Relaxed structures from a DFT study of Cu(hfac)2 adsorbed on Al-terminated θ-CuAl2(001) precovered with 15.9 Al per nm²

They can include metastable forms and reference structures, such as a clean host or a free molecule. Learned potentials proposed many of the starting structures, and made any amorphous part.

A slab (Al109C10Cu31F12H2O4), relaxed in rev-vdW-DF2 with the first 60 atoms held:
168
Lattice="13.5152 0 0 0 13.5152 0 0 0 27.5" pbc="T T F"
Al 2.275 0.068 6
Al 5.474 0.428 6
Al 13.447 2.275 6
Al 3.131 2.635 6
Al 7.681 2.771 6
Al 10.88 3.131 6
Al 5.338 4.978 6
Al 8.537 5.338 6
Al 13.087 5.474 6
Al 2.771 5.834 6
Al 10.744 7.681 6
Al 0.428 8.041 6
Al 4.978 8.177 6
Al 8.177 8.537 6
Al 2.635 10.384 6
Al 5.834 10.744 6
Al 10.384 10.88 6
Al 0.068 11.24 6
Al 8.041 13.087 6
Al 11.24 13.447 6
Cu 0 0 7.218
Cu 9.461 1.352 7.218
Cu 5.406 2.703 7.218
Cu 1.352 4.055 7.218
Cu 10.812 5.406 7.218
Cu 6.758 6.758 7.218
Cu 2.703 8.109 7.218
Cu 12.164 9.461 7.218
Cu 8.109 10.812 7.218
Cu 4.055 12.164 7.218
Al 3.987 0.924 8.435
Al 7.186 1.284 8.435
Al 11.736 1.419 8.435
Al 1.419 1.779 8.435
Al 9.393 3.627 8.435
Al 12.591 3.987 8.435
Al 3.627 4.122 8.435
Al 6.826 4.482 8.435
Al 1.284 6.33 8.435
Al 4.482 6.69 8.435
Al 9.033 6.826 8.435
Al 12.232 7.186 8.435
Al 6.69 9.033 8.435
Al 9.889 9.393 8.435
Al 0.924 9.529 8.435
Al 4.122 9.889 8.435
Al 12.096 11.736 8.435
Al 1.779 12.096 8.435
Al 6.33 12.232 8.435
Al 9.529 12.591 8.435
Cu 0 0 9.653
Cu 9.461 1.352 9.653
Cu 5.406 2.703 9.653
Cu 1.352 4.055 9.653
Cu 10.812 5.406 9.653
Cu 6.758 6.758 9.653
Cu 2.703 8.109 9.653
Cu 12.164 9.461 9.653
Cu 8.109 10.812 9.653
Cu 4.055 12.164 9.653
Al 10.974 3.102 10.745
Al 5.437 0.447 10.841
Al 7.704 2.791 10.779
Al 5.293 4.971 10.809
Al 8.551 5.38 10.839
Al 13.086 5.495 10.79
Al 2.765 5.833 10.825
Al 0.399 8.039 10.795
Al 4.965 8.139 10.838
Al 8.226 8.502 10.826
Al 2.64 10.39 10.808
Al 5.821 10.711 10.792
Al 10.371 10.853 10.835
Al 0.1 11.246 10.772
Al 8.044 13.103 10.809
Al 11.239 13.415 10.781
Al 2.295 0.096 10.866
Al 0.035 2.259 10.882
Al 3.13 2.643 10.885
Al 10.751 7.683 10.869
Cu 0.057 0.007 12.14
Cu 9.514 1.323 12.102
Cu 5.402 2.675 12.119
Cu 10.805 5.438 12.097
Cu 6.715 6.7 12.132
Cu 2.674 8.111 12.145
Cu 8.119 10.85 12.135
Cu 4.04 12.137 12.132
Cu 1.358 4.107 12.151
Cu 12.129 9.438 12.151
Al 12.013 11.786 12.933
Al 9.45 3.609 12.976
Al 12.556 3.991 13.045
Al 6.906 4.41 13.017
Al 1.046 6.456 13.028
Al 0.935 9.683 12.972
Al 6.347 12.384 12.951
Al 7.325 1.322 13.134
Al 11.766 1.454 13.066
Al 4.337 6.583 13.115
Al 6.791 8.971 13.08
Al 4.213 9.814 13.067
Al 3.91 0.906 13.251
Al 1.432 1.861 13.304
Al 3.601 4.042 13.305
Al 9.019 6.791 13.311
Al 9.818 9.392 13.27
Al 1.851 12.19 13.319
Al 9.493 12.631 13.295
Al 11.963 7.218 13.385
Al 5.58 2.578 14.677
Al 6.534 6.584 14.717
Al 13.451 0.048 14.762
Al 1.167 4.345 14.817
Al 2.526 8.22 14.815
Al 12.156 9.639 14.782
Al 7.824 10.97 14.771
Al 4.352 12.047 14.775
Al 10.798 5.095 14.919
Al 9.71 1.417 14.951
Al 8.285 3.689 15.299
Al 6.591 0.053 15.427
Al 12.218 2.754 15.448
Al 5.592 9.419 15.408
Al 11.28 12.332 15.4
Al 8.307 8.446 15.462
Al 1.007 10.501 15.493
Al 0.128 6.839 15.573
Al 3.941 6.202 15.871
Al 3.447 3.537 16.049
Al 2.115 12.82 16.119
Al 4.178 0.911 16.236
Al 1.217 1.956 16.179
Al 11.02 7.512 16.175
Al 6.021 4.476 16.434
Al 10.039 10.182 16.377
Al 8.907 12.787 16.482
Al 8.67 6.048 16.629
Al 3.414 10.242 16.634
Cu 6.512 7.77 17.004
O 4.453 6.843 17.511
O 7.539 6.145 18.065
C 6.638 5.034 18.334
O 3.406 10.476 18.405
F 8.596 3.647 18.477
O 5.897 8.975 18.535
C 4.456 6.218 18.707
F 2.098 6.246 18.829
C 7.415 3.963 19.089
C 5.44 5.41 19.146
F 6.691 2.812 19.177
F 8.388 8.934 19.438
C 6.172 9.843 19.385
C 3.979 11 19.444
F 2.675 12.99 19.42
C 3.232 6.531 19.538
F 8.18 11.083 19.79
F 3.163 7.848 19.86
C 5.263 10.809 19.902
C 7.598 9.868 19.991
H 5.33 4.978 20.142
C 3.041 11.941 20.211
F 7.739 4.325 20.356
F 1.911 11.294 20.565
F 3.18 5.826 20.687
H 5.584 11.398 20.759
F 7.558 9.656 21.328
F 3.6 12.453 21.325

A slab (Al109C10Cu31F12H2O4), relaxed in rev-vdW-DF2 with the first 60 atoms held:
168
Lattice="13.5152 0 0 0 13.5152 0 0 0 27.5" pbc="T T F"
Al 2.275 0.068 6
Al 5.474 0.428 6
Al 13.447 2.275 6
Al 3.131 2.635 6
Al 7.681 2.771 6
Al 10.88 3.131 6
Al 5.338 4.978 6
Al 8.537 5.338 6
Al 13.087 5.474 6
Al 2.771 5.834 6
Al 10.744 7.681 6
Al 0.428 8.041 6
Al 4.978 8.177 6
Al 8.177 8.537 6
Al 2.635 10.384 6
Al 5.834 10.744 6
Al 10.384 10.88 6
Al 0.068 11.24 6
Al 8.041 13.087 6
Al 11.24 13.447 6
Cu 0 0 7.218
Cu 9.461 1.352 7.218
Cu 5.406 2.703 7.218
Cu 1.352 4.055 7.218
Cu 10.812 5.406 7.218
Cu 6.758 6.758 7.218
Cu 2.703 8.109 7.218
Cu 12.164 9.461 7.218
Cu 8.109 10.812 7.218
Cu 4.055 12.164 7.218
Al 3.987 0.924 8.435
Al 7.186 1.284 8.435
Al 11.736 1.419 8.435
Al 1.419 1.779 8.435
Al 9.393 3.627 8.435
Al 12.591 3.987 8.435
Al 3.627 4.122 8.435
Al 6.826 4.482 8.435
Al 1.284 6.33 8.435
Al 4.482 6.69 8.435
Al 9.033 6.826 8.435
Al 12.232 7.186 8.435
Al 6.69 9.033 8.435
Al 9.889 9.393 8.435
Al 0.924 9.529 8.435
Al 4.122 9.889 8.435
Al 12.096 11.736 8.435
Al 1.779 12.096 8.435
Al 6.33 12.232 8.435
Al 9.529 12.591 8.435
Cu 0 0 9.653
Cu 9.461 1.352 9.653
Cu 5.406 2.703 9.653
Cu 1.352 4.055 9.653
Cu 10.812 5.406 9.653
Cu 6.758 6.758 9.653
Cu 2.703 8.109 9.653
Cu 12.164 9.461 9.653
Cu 8.109 10.812 9.653
Cu 4.055 12.164 9.653
Al 7.693 2.785 10.791
Al 10.948 3.087 10.765
Al 5.307 4.971 10.794
Al 8.536 5.36 10.837
Al 13.078 5.49 10.79
Al 2.757 5.829 10.803
Al 0.395 8.032 10.788
Al 4.978 8.206 10.812
Al 8.182 8.52 10.836
Al 5.828 10.73 10.813
Al 10.371 10.878 10.809
Al 0.119 11.231 10.768
Al 8.047 13.103 10.816
Al 11.244 13.415 10.776
Al 2.299 0.082 10.857
Al 5.44 0.456 10.852
Al 0.023 2.238 10.864
Al 3.127 2.628 10.865
Al 10.728 7.671 10.857
Al 2.668 10.379 10.858
Cu 9.508 1.285 12.123
Cu 5.388 2.709 12.133
Cu 1.359 4.072 12.13
Cu 10.785 5.41 12.133
Cu 6.73 6.737 12.123
Cu 2.661 8.128 12.149
Cu 12.114 9.415 12.124
Cu 8.105 10.855 12.133
Cu 4.063 12.128 12.141
Cu 0.065 13.491 12.128
Al 12.008 11.755 12.924
Al 9.399 3.571 13.011
Al 12.564 3.907 12.983
Al 6.892 4.456 13.044
Al 1.075 6.41 13.018
Al 4.369 6.58 12.957
Al 0.883 9.647 12.99
Al 6.383 12.409 12.958
Al 7.286 1.382 13.147
Al 11.782 1.388 13.057
Al 6.7 9.023 13.121
Al 9.775 9.287 13.068
Al 3.937 0.944 13.255
Al 1.434 1.815 13.304
Al 3.565 4.026 13.288
Al 4.119 9.809 13.303
Al 1.855 12.13 13.276
Al 8.969 6.662 13.373
Al 12.011 7.202 13.352
Al 9.477 12.605 13.35
Al 4.373 12.142 14.715
Al 5.55 2.731 14.762
Al 1.139 4.25 14.784
Al 10.907 5.021 14.845
Al 6.452 6.713 14.759
Al 2.423 8.136 14.839
Al 12.017 9.594 14.769
Al 7.827 10.967 14.824
Al 13.507 13.47 14.765
Al 9.755 1.435 14.93
Al 8.096 3.477 15.341
Al 8.559 8.461 15.347
Al 6.625 0.104 15.43
Al 12.226 2.692 15.414
Al 3.792 5.895 15.425
Al 11.341 12.228 15.426
Al 0.833 10.615 15.455
Al 0.15 6.689 15.567
Al 5.831 9.317 15.687
Al 3.354 3.423 16.135
Al 11.128 7.413 16.13
Al 4.23 0.889 16.238
Al 1.159 1.876 16.214
Al 8.761 5.91 16.201
Al 2.185 12.753 16.231
Al 3.409 10.197 16.268
Al 8.943 12.843 16.408
Al 10 10.25 16.596
Al 6.027 4.811 16.752
Cu 7.093 7.571 17.086
O 5.429 6.136 17.944
O 6.208 3.56 18.084
O 10.183 10.125 18.361
O 7.976 8.231 18.79
F 3.018 7.305 18.957
F 12.902 9.835 18.954
C 4.919 5.914 19.138
C 5.682 3.613 19.279
C 10.604 9.505 19.415
F 5.088 1.324 19.471
F 8.165 5.543 19.615
F 4.875 8.238 19.622
C 4.153 7.095 19.693
C 8.769 7.847 19.686
C 5.005 4.704 19.819
C 11.951 10.036 19.911
F 7.109 1.894 20.07
C 5.825 2.317 20.054
C 10.002 8.445 20.058
F 11.89 11.367 20.139
C 8.341 6.587 20.473
H 4.572 4.624 20.812
H 10.519 8.032 20.92
F 3.777 6.911 20.974
F 12.377 9.437 21.041
F 7.16 6.798 21.101
F 5.404 2.432 21.332
F 9.235 6.194 21.404

A slab (Al109C10Cu31F12H2O4, net moment 0.8 μB), relaxed in rev-vdW-DF2 with the first 60 atoms held:
168
Lattice="13.5152 0 0 0 13.5152 0 0 0 27.5" pbc="T T F"
Al 2.275 0.068 6
Al 5.474 0.428 6
Al 13.447 2.275 6
Al 3.131 2.635 6
Al 7.681 2.771 6
Al 10.88 3.131 6
Al 5.338 4.978 6
Al 8.537 5.338 6
Al 13.087 5.474 6
Al 2.771 5.834 6
Al 10.744 7.681 6
Al 0.428 8.041 6
Al 4.978 8.177 6
Al 8.177 8.537 6
Al 2.635 10.384 6
Al 5.834 10.744 6
Al 10.384 10.88 6
Al 0.068 11.24 6
Al 8.041 13.087 6
Al 11.24 13.447 6
Cu 0 0 7.218
Cu 9.461 1.352 7.218
Cu 5.406 2.703 7.218
Cu 1.352 4.055 7.218
Cu 10.812 5.406 7.218
Cu 6.758 6.758 7.218
Cu 2.703 8.109 7.218
Cu 12.164 9.461 7.218
Cu 8.109 10.812 7.218
Cu 4.055 12.164 7.218
Al 3.987 0.924 8.435
Al 7.186 1.284 8.435
Al 11.736 1.419 8.435
Al 1.419 1.779 8.435
Al 9.393 3.627 8.435
Al 12.591 3.987 8.435
Al 3.627 4.122 8.435
Al 6.826 4.482 8.435
Al 1.284 6.33 8.435
Al 4.482 6.69 8.435
Al 9.033 6.826 8.435
Al 12.232 7.186 8.435
Al 6.69 9.033 8.435
Al 9.889 9.393 8.435
Al 0.924 9.529 8.435
Al 4.122 9.889 8.435
Al 12.096 11.736 8.435
Al 1.779 12.096 8.435
Al 6.33 12.232 8.435
Al 9.529 12.591 8.435
Cu 0 0 9.653
Cu 9.461 1.352 9.653
Cu 5.406 2.703 9.653
Cu 1.352 4.055 9.653
Cu 10.812 5.406 9.653
Cu 6.758 6.758 9.653
Cu 2.703 8.109 9.653
Cu 12.164 9.461 9.653
Cu 8.109 10.812 9.653
Cu 4.055 12.164 9.653
Al 2.296 0.085 10.842
Al 5.448 0.454 10.846
Al 3.116 2.626 10.843
Al 7.695 2.781 10.807
Al 10.921 3.102 10.799
Al 5.304 4.976 10.803
Al 8.545 5.35 10.825
Al 13.063 5.478 10.806
Al 2.758 5.828 10.825
Al 0.393 8.015 10.773
Al 4.983 8.198 10.799
Al 8.201 8.52 10.843
Al 2.67 10.37 10.831
Al 5.834 10.723 10.816
Al 10.362 10.883 10.817
Al 0.12 11.24 10.775
Al 8.046 13.11 10.826
Al 11.233 13.446 10.787
Al 13.508 2.249 10.879
Al 10.734 7.678 10.882
Cu 0.065 0.012 12.14
Cu 9.481 1.333 12.129
Cu 5.383 2.719 12.13
Cu 1.327 4.069 12.122
Cu 6.737 6.724 12.077
Cu 2.678 8.101 12.133
Cu 12.12 9.455 12.123
Cu 4.063 12.108 12.138
Cu 10.789 5.418 12.15
Cu 8.106 10.845 12.154
Al 11.958 11.824 12.899
Al 12.541 3.883 13.022
Al 6.88 4.472 13.044
Al 1.077 6.407 13.024
Al 4.429 6.651 13.021
Al 0.914 9.599 12.957
Al 6.369 12.405 12.966
Al 9.393 3.593 13.089
Al 6.726 8.955 13.116
Al 3.927 0.925 13.184
Al 11.728 1.332 13.18
Al 7.262 1.385 13.175
Al 3.558 4.084 13.192
Al 8.991 6.819 13.23
Al 9.839 9.436 13.247
Al 1.83 12.082 13.168
Al 1.427 1.842 13.341
Al 12.027 7.25 13.348
Al 4.157 9.77 13.251
Al 9.426 12.661 13.363
Al 5.477 2.76 14.742
Al 12.188 9.734 14.721
Al 4.31 12.061 14.706
Al 1.185 4.256 14.806
Al 10.884 5.139 14.844
Al 6.528 6.54 14.808
Al 7.767 10.919 14.819
Al 0.11 13.403 14.801
Al 2.47 8.15 14.853
Al 9.597 1.521 15.04
Al 6.608 0.077 15.43
Al 7.927 3.742 15.439
Al 3.673 5.786 15.376
Al 8.487 8.363 15.404
Al 1.023 10.622 15.379
Al 11.289 12.502 15.374
Al 12.15 2.767 15.481
Al 0.157 6.701 15.564
Al 5.756 9.194 15.612
Al 4.138 0.833 16.004
Al 11.168 7.618 16.07
Al 1.12 1.895 16.218
Al 10.076 10.268 16.268
Al 3.367 3.342 16.391
Al 3.453 10.171 16.428
Al 2.182 12.698 16.511
Al 8.903 12.773 16.481
Al 8.964 5.932 16.581
Al 5.758 4.82 16.882
Cu 6.971 7.507 17.076
O 4.621 3.636 17.89
O 9.295 5.47 18.3
O 5.935 6 18.278
O 8.043 8.206 18.682
F 11.793 4.491 19.052
C 4.419 3.7 19.244
F 2.552 2.235 19.336
C 9.934 5.93 19.33
C 9.025 8.252 19.445
F 4.538 1.353 19.523
C 5.315 5.968 19.474
F 5.279 8.333 19.543
C 3.818 2.468 19.832
C 9.908 7.205 19.845
F 10.538 10.083 19.79
F 8.402 10.547 19.756
C 4.668 4.845 19.975
C 10.85 4.872 19.955
C 9.299 9.623 20.125
F 10.143 3.772 20.293
C 5.411 7.216 20.306
H 10.589 7.425 20.666
H 4.343 4.865 21.013
F 6.608 7.322 20.959
F 11.493 5.312 21.056
F 3.711 2.54 21.172
F 4.452 7.253 21.26
F 9.264 9.507 21.473

A slab (Al109Cu30), relaxed in rev-vdW-DF2 with the first 60 atoms held:
139
Lattice="13.5152 0 0 0 13.5152 0 0 0 27.5" pbc="T T F"
Al 2.275 0.068 6
Al 5.474 0.428 6
Al 13.447 2.275 6
Al 3.131 2.635 6
Al 7.681 2.771 6
Al 10.88 3.131 6
Al 5.338 4.978 6
Al 8.537 5.338 6
Al 13.087 5.474 6
Al 2.771 5.834 6
Al 10.744 7.681 6
Al 0.428 8.041 6
Al 4.978 8.177 6
Al 8.177 8.537 6
Al 2.635 10.384 6
Al 5.834 10.744 6
Al 10.384 10.88 6
Al 0.068 11.24 6
Al 8.041 13.087 6
Al 11.24 13.447 6
Cu 0 0 7.218
Cu 9.461 1.352 7.218
Cu 5.406 2.703 7.218
Cu 1.352 4.055 7.218
Cu 10.812 5.406 7.218
Cu 6.758 6.758 7.218
Cu 2.703 8.109 7.218
Cu 12.164 9.461 7.218
Cu 8.109 10.812 7.218
Cu 4.055 12.164 7.218
Al 3.987 0.924 8.435
Al 7.186 1.284 8.435
Al 11.736 1.419 8.435
Al 1.419 1.779 8.435
Al 9.393 3.627 8.435
Al 12.591 3.987 8.435
Al 3.627 4.122 8.435
Al 6.826 4.482 8.435
Al 1.284 6.33 8.435
Al 4.482 6.69 8.435
Al 9.033 6.826 8.435
Al 12.232 7.186 8.435
Al 6.69 9.033 8.435
Al 9.889 9.393 8.435
Al 0.924 9.529 8.435
Al 4.122 9.889 8.435
Al 12.096 11.736 8.435
Al 1.779 12.096 8.435
Al 6.33 12.232 8.435
Al 9.529 12.591 8.435
Cu 0 0 9.653
Cu 9.461 1.352 9.653
Cu 5.406 2.703 9.653
Cu 1.352 4.055 9.653
Cu 10.812 5.406 9.653
Cu 6.758 6.758 9.653
Cu 2.703 8.109 9.653
Cu 12.164 9.461 9.653
Cu 8.109 10.812 9.653
Cu 4.055 12.164 9.653
Al 5.445 0.456 10.847
Al 7.697 2.796 10.787
Al 10.942 3.102 10.773
Al 5.315 4.964 10.82
Al 13.074 5.488 10.795
Al 2.754 5.826 10.79
Al 0.387 8.026 10.793
Al 4.973 8.202 10.805
Al 8.201 8.515 10.838
Al 2.66 10.393 10.832
Al 5.832 10.729 10.807
Al 10.363 10.841 10.842
Al 0.113 11.242 10.754
Al 8.055 13.102 10.814
Al 11.238 13.4 10.778
Al 2.298 0.094 10.852
Al 0.015 2.258 10.872
Al 3.127 2.637 10.868
Al 8.532 5.366 10.851
Al 10.719 7.671 10.866
Cu 0.057 0.005 12.124
Cu 9.521 1.291 12.103
Cu 5.401 2.71 12.144
Cu 1.354 4.083 12.133
Cu 10.773 5.407 12.113
Cu 6.711 6.722 12.134
Cu 2.647 8.149 12.133
Cu 12.103 9.41 12.131
Cu 8.127 10.843 12.144
Cu 4.069 12.135 12.145
Al 4.309 6.566 12.942
Al 12.033 11.761 12.923
Al 6.397 12.424 12.946
Al 9.353 3.582 12.98
Al 12.56 3.954 13.02
Al 1.106 6.415 13.042
Al 0.901 9.707 12.953
Al 11.77 1.421 13.062
Al 6.68 9.021 13.056
Al 7.335 1.387 13.155
Al 6.846 4.483 13.191
Al 3.918 0.933 13.261
Al 1.439 1.85 13.311
Al 3.566 4.01 13.318
Al 8.971 6.76 13.348
Al 12.009 7.174 13.313
Al 9.776 9.337 13.296
Al 4.106 9.826 13.255
Al 1.863 12.197 13.278
Al 9.503 12.598 13.329
Al 5.553 2.621 14.737
Al 12.153 9.541 14.729
Al 4.399 12.127 14.731
Al 13.5 0.019 14.761
Al 1.157 4.29 14.825
Al 10.795 5.049 14.833
Al 6.318 6.755 14.75
Al 2.375 8.221 14.843
Al 7.795 10.925 14.788
Al 9.796 1.316 14.993
Al 6.705 0.062 15.432
Al 12.191 2.744 15.431
Al 8.186 3.357 15.373
Al 3.622 5.925 15.425
Al 0.854 10.715 15.421
Al 11.379 12.232 15.421
Al 5.666 9.343 15.545
Al 0.067 6.743 15.559
Al 8.233 8.401 15.563
Al 10.979 7.461 16.106
Al 1.146 1.939 16.201
Al 3.425 3.411 16.209
Al 8.6 5.881 16.197
Al 2.202 12.844 16.211
Al 4.328 0.854 16.329
Al 10.04 10.114 16.31
Al 6.031 4.692 16.443
Al 3.352 10.248 16.361
Al 8.98 12.689 16.483
